Relaxed structures: P42/mnm SnO2(100) on I41/amd TiO2(101)

4 cells of SnO2(100) on 3 of TiO2(101), with [01-1] along [1-1-1]; the film is strained by +0.3% and −4.9% in the plane and +3.1% along its normal. The learned potential PET-MAD placed the film on the substrate, for up to three pairs of terminations. DFT then relaxed up to 6 Å on each side of the interface, with the rest of the substrate held and the rest of the film rigid, and the same atoms of each slab alone.

The interface (136 O, 32 Sn and 36 Ti atoms), relaxed in r2SCAN+rVV10:
204
Lattice="1.8927 5.1208 0 -9.4633 5.1208 0 0 0 53.76" pbc="T T F"
O -0.004 0.949 6.909
O -5.682 6.07 6.909
O -1.897 6.07 6.909
O -1.895 3.062 7.542
O -7.573 8.183 7.542
O -3.788 8.183 7.542
Ti -3.789 2.561 7.763
Ti -0.004 2.561 7.763
Ti -5.682 7.681 7.763
O -7.574 4.516 8.313
O -3.788 4.516 8.313
O -0.003 4.516 8.313
Ti -5.687 4.893 8.331
Ti -1.901 4.893 8.331
Ti -7.579 10.013 8.331
O -0.002 1.625 9.272
O -5.68 6.746 9.272
O -1.895 6.746 9.272
O -5.679 4.502 10.37
O -1.894 4.502 10.37
O -7.572 9.622 10.37
Ti 0.004 1.137 11.167
Ti -5.674 6.258 11.167
Ti -1.888 6.258 11.167
O -1.893 1.54 11.293
O -7.571 6.661 11.293
O -3.785 6.661 11.293
O -3.785 3.019 11.849
O 0 3.019 11.849
O -5.678 8.139 11.849
Ti -5.678 3.386 11.995
Ti -1.893 3.386 11.995
Ti -7.571 8.506 11.995
O 0 0.108 12.728
O -5.678 5.229 12.728
O -1.893 5.229 12.728
O -1.893 3.053 13.899
O -7.571 8.174 13.899
O -3.785 8.174 13.899
Ti -5.678 4.897 14.633
Ti -1.893 4.897 14.633
Ti -7.571 10.018 14.633
O -7.571 5.264 14.779
O -3.785 5.264 14.779
O 0 5.264 14.779
O 0 1.62 15.366
O -5.678 6.74 15.366
O -1.893 6.74 15.366
Ti -1.893 1.986 15.512
Ti -7.571 7.107 15.512
Ti -3.785 7.107 15.512
O -5.678 3.83 16.245
O -1.893 3.83 16.245
O -7.571 8.951 16.245
O -1.893 1.654 17.417
O -7.571 6.775 17.417
O -3.785 6.775 17.417
Ti -5.678 3.498 18.15
Ti -1.893 3.498 18.15
Ti -7.571 8.618 18.15
O -3.785 3.865 18.296
O 0 3.865 18.296
O -5.678 8.985 18.296
O 0 0.221 18.883
O -5.678 5.341 18.883
O -1.893 5.341 18.883
Ti -7.571 5.708 19.029
Ti -3.785 5.708 19.029
Ti 0 5.708 19.029
O -1.893 2.431 19.763
O -7.571 7.552 19.763
O -3.785 7.552 19.763
O -7.571 5.376 20.934
O -3.785 5.376 20.934
O 0 5.376 20.934
Ti -1.893 2.099 21.667
Ti -7.571 7.219 21.667
Ti -3.785 7.219 21.667
O -3.789 2.481 21.824
O -0.008 2.451 21.799
O -5.668 7.588 21.818
O -7.569 9.071 22.315
O -5.679 3.935 22.442
O -1.898 3.928 22.45
Ti -3.792 4.306 22.542
Ti 0.013 4.316 22.512
Ti -7.588 4.331 22.565
O 0.012 6.098 23.235
O -3.785 6.17 23.249
O -7.554 6.153 23.297
O 0.186 3.942 24.429
O -3.835 4.103 24.51
O -5.854 9.089 24.456
Ti -3.783 5.897 25.092
Ti 0.054 5.737 25.196
O -1.886 6.1 25.179
Ti -7.562 5.764 25.264
O -5.66 6.204 25.282
O 0.016 0.979 25.44
O -1.882 2.553 25.423
O -3.767 7.7 25.643
Ti -3.736 2.739 25.844
Ti -0.069 2.917 25.99
Ti -5.662 7.987 26.047
O -7.612 7.589 26.182
O -7.13 4.675 26.715
O -0.313 4.712 26.763
O -3.175 5.301 27.494
O -3.825 2.75 27.581
O -0.956 2.509 27.709
O -5.247 7.57 27.87
O -9.169 5.042 28.236
Sn -1.631 4.309 28.538
Sn -3.397 6.939 28.7
Sn -7.393 4.326 28.797
Sn 0.307 1.707 29.044
O -5.588 3.682 29.569
O -1.734 6.05 29.623
O -7.274 6.253 29.585
O 0.09 3.619 29.702
O -2.741 3.536 30.158
O -4.515 6.209 30.293
O -0.824 1.07 30.521
O -6.453 8.763 30.46
Sn -4.403 4.354 31.128
Sn -2.598 1.754 31.218
Sn -6.26 6.897 31.225
Sn 1.205 4.299 31.261
O -4.291 2.528 32.066
O -6.127 5.056 32.087
O -0.501 5.057 32.143
O -8.059 7.56 32.085
O -3.304 5.074 32.713
O -1.455 2.502 32.762
O -9.019 5.031 32.798
O -5.206 7.614 32.788
Sn 0.285 1.762 33.653
Sn -7.285 4.322 33.653
Sn -1.607 4.322 33.653
Sn -3.5 6.883 33.653
O -5.594 3.574 34.581
O 0.084 3.574 34.581
O -7.486 6.135 34.581
O -1.808 6.135 34.581
O -0.86 1.012 35.177
O -2.752 3.573 35.177
O -4.645 6.133 35.177
O -6.538 8.694 35.177
Sn -2.553 1.76 36.104
Sn -4.446 4.32 36.104
Sn 1.232 4.32 36.104
Sn -6.338 6.881 36.104
O -4.247 2.506 37.029
O -6.139 5.067 37.029
O -0.461 5.067 37.029
O -8.032 7.627 37.029
O -1.409 2.508 37.629
O -8.98 5.068 37.629
O -3.302 5.068 37.629
O -5.194 7.629 37.629
Sn 0.285 1.762 38.553
Sn -7.285 4.322 38.553
Sn -1.607 4.322 38.553
Sn -3.5 6.883 38.553
O -5.594 3.574 39.48
O 0.084 3.574 39.48
O -7.486 6.135 39.48
O -1.808 6.135 39.48
O -0.86 1.012 40.077
O -2.752 3.573 40.077
O -4.645 6.133 40.077
O -6.538 8.694 40.077
Sn -2.553 1.76 41.003
Sn -4.446 4.32 41.003
Sn 1.232 4.32 41.003
Sn -6.338 6.881 41.003
O -4.267 2.495 41.896
O -6.16 5.055 41.896
O -0.482 5.055 41.896
O -8.052 7.616 41.896
O -1.429 2.493 42.558
O -9 5.053 42.558
O -3.322 5.053 42.558
O -5.214 7.614 42.558
Sn 0.293 1.766 43.447
Sn -7.277 4.326 43.447
Sn -1.599 4.326 43.447
Sn -3.492 6.886 43.447
O -5.521 3.625 44.3
O 0.157 3.625 44.3
O -7.413 6.185 44.3
O -1.735 6.185 44.3
O -0.73 1.092 45.078
O -2.623 3.652 45.078
O -4.515 6.213 45.078
O -6.408 8.773 45.078
Sn -2.593 1.729 45.913
Sn -4.486 4.289 45.913
Sn 1.192 4.289 45.913
Sn -6.379 6.85 45.913
O -4.055 2.635 46.934
O -5.947 5.196 46.934
O -0.269 5.196 46.934
O -7.84 7.756 46.934

The strained slab of P42/mnm SnO2(100) alone (64 O and 32 Sn atoms), relaxed in r2SCAN+rVV10:
96
Lattice="1.8927 5.1208 0 -9.4633 5.1208 0 0 0 33.6" pbc="T T F"
O -1.274 2.587 7.201
O -8.845 5.148 7.201
O -3.167 5.148 7.201
O -5.06 7.708 7.201
Sn 0.192 1.682 8.22
Sn -7.379 4.242 8.22
Sn -1.701 4.242 8.22
Sn -3.593 6.803 8.22
O -5.509 3.605 9.054
O 0.169 3.605 9.054
O -7.402 6.165 9.054
O -1.723 6.165 9.054
O -0.834 1.014 9.828
O -2.727 3.575 9.828
O -4.619 6.135 9.828
O -6.512 8.695 9.828
Sn -2.592 1.715 10.683
Sn -4.485 4.275 10.683
Sn 1.193 4.275 10.683
Sn -6.378 6.835 10.683
O -4.314 2.443 11.575
O -6.206 5.003 11.575
O -0.529 5.003 11.575
O -8.099 7.564 11.575
O -1.476 2.446 12.231
O -9.047 5.006 12.231
O -3.369 5.006 12.231
O -5.261 7.567 12.231
Sn 0.24 1.712 13.125
Sn -7.331 4.272 13.125
Sn -1.653 4.272 13.125
Sn -3.546 6.833 13.125
O -5.639 3.524 14.052
O 0.039 3.524 14.052
O -7.532 6.085 14.052
O -1.854 6.085 14.052
O -0.905 0.962 14.649
O -2.798 3.523 14.649
O -4.69 6.083 14.649
O -6.583 8.643 14.649
Sn -2.598 1.71 15.575
Sn -4.491 4.27 15.575
Sn 1.187 4.27 15.575
Sn -6.384 6.83 15.575
O -4.292 2.456 16.5
O -6.185 5.016 16.5
O -0.507 5.016 16.5
O -8.078 7.577 16.5
O -1.455 2.458 17.1
O -9.025 5.018 17.1
O -3.347 5.018 17.1
O -5.24 7.579 17.1
Sn 0.24 1.712 18.025
Sn -7.331 4.272 18.025
Sn -1.653 4.272 18.025
Sn -3.546 6.833 18.025
O -5.639 3.524 18.952
O 0.039 3.524 18.952
O -7.532 6.085 18.952
O -1.854 6.085 18.952
O -0.905 0.962 19.549
O -2.798 3.523 19.549
O -4.69 6.083 19.549
O -6.583 8.643 19.549
Sn -2.598 1.71 20.475
Sn -4.491 4.27 20.475
Sn 1.187 4.27 20.475
Sn -6.384 6.83 20.475
O -4.313 2.445 21.368
O -6.205 5.005 21.368
O -0.527 5.005 21.368
O -8.098 7.565 21.368
O -1.475 2.442 22.029
O -9.045 5.003 22.029
O -3.367 5.003 22.029
O -5.26 7.563 22.029
Sn 0.248 1.715 22.919
Sn -7.323 4.276 22.919
Sn -1.645 4.276 22.919
Sn -3.538 6.836 22.919
O -5.566 3.575 23.772
O 0.112 3.575 23.772
O -7.459 6.135 23.772
O -1.781 6.135 23.772
O -0.775 1.042 24.55
O -2.668 3.602 24.55
O -4.561 6.162 24.55
O -6.454 8.723 24.55
Sn -2.639 1.678 25.384
Sn -4.532 4.239 25.384
Sn 1.146 4.239 25.384
Sn -6.424 6.799 25.384
O -4.1 2.585 26.405
O -5.993 5.145 26.405
O -0.315 5.145 26.405
O -7.886 7.706 26.405
